Relaxed crystal structures

Fe2PtCl8 (C2/m), relaxed in r2SCAN+U+rVV10:
{"group": "C2/m", "cell": {"a": 11.797, "b": 7.063, "c": 6.97, "beta": 95.05}, "sites": [["Fe", "4i", 0.2136, 0, 0.3217], ["Pt", "2a", 0, 0, 0], ["Cl", "4i", 0.1637, 0, 0.6132], ["Cl", "4i", 0.3938, 0, 0.3045], ["Cl", "8j", 0.1206, 0.2312, 0.1361]]}

CsFe2Cl7 (I4/mmm), relaxed in r2SCAN+U+rVV10:
{"group": "I4/mmm", "cell": {"a": 4.874, "c": 20.119}, "sites": [["Cs", "2b", 0, 0, 0.5], ["Fe", "4e", 0, 0, 0.1336], ["Cl", "2a", 0, 0, 0], ["Cl", "8g", 0, 0.5, 0.1205], ["Cl", "4e", 0, 0, 0.2401]]}

FeMoCl4 (I4/m), relaxed in r2SCAN+U+rVV10:
{"group": "I4/m", "cell": {"a": 6.825, "c": 13.155}, "sites": [["Fe", "4d", 0, 0.5, 0.25], ["Mo", "4e", 0, 0, 0.1168], ["Cl", "16i", 0.3159, 0.1778, 0.1304]]}

FeMoCl4 (P-42c), relaxed in r2SCAN+U+rVV10:
{"group": "P-42c", "cell": {"a": 6.962, "c": 6.351}, "sites": [["Fe", "2b", 0.5, 0, 0.25], ["Mo", "2e", 0, 0, 0], ["Cl", "8n", 0.3123, 0.1716, 0.0099]]}

FeCl3 (Im-3), relaxed in r2SCAN+U+rVV10:
{"group": "Im-3", "cell": {"a": 9.003}, "sites": [["Fe", "8c", 0.25, 0.25, 0.25], ["Cl", "24g", 0, 0.1842, 0.3061]]}

Fe2Br3Cl3 (R32), relaxed in r2SCAN+U+rVV10:
{"group": "R32", "cell": {"a": 6.204, "c": 16.834}, "sites": [["Fe", "6c", 0, 0, 0.2549], ["Cl", "9d", 0.6457, 0, 0], ["Br", "9e", 0.3372, 0, 0.5]]}
